Relaxed crystal structures

RbAuS2 (P4/mbm), relaxed in r2SCAN:
{"group": "P4/mbm", "cell": {"a": 7.78, "c": 3.545}, "sites": [["Rb", "2a", 0, 0, 0], ["Au", "2d", 0, 0.5, 0], ["S", "4h", 0.1428, 0.6428, 0.5]]}

LiAuSe2 (C2/m), relaxed in r2SCAN:
{"group": "C2/m", "cell": {"a": 8.08, "b": 3.737, "c": 7.708, "beta": 129.85}, "sites": [["Li", "2d", 0, 0.5, 0.5], ["Au", "2a", 0, 0, 0], ["Se", "4i", 0.6513, 0, 0.2786]]}
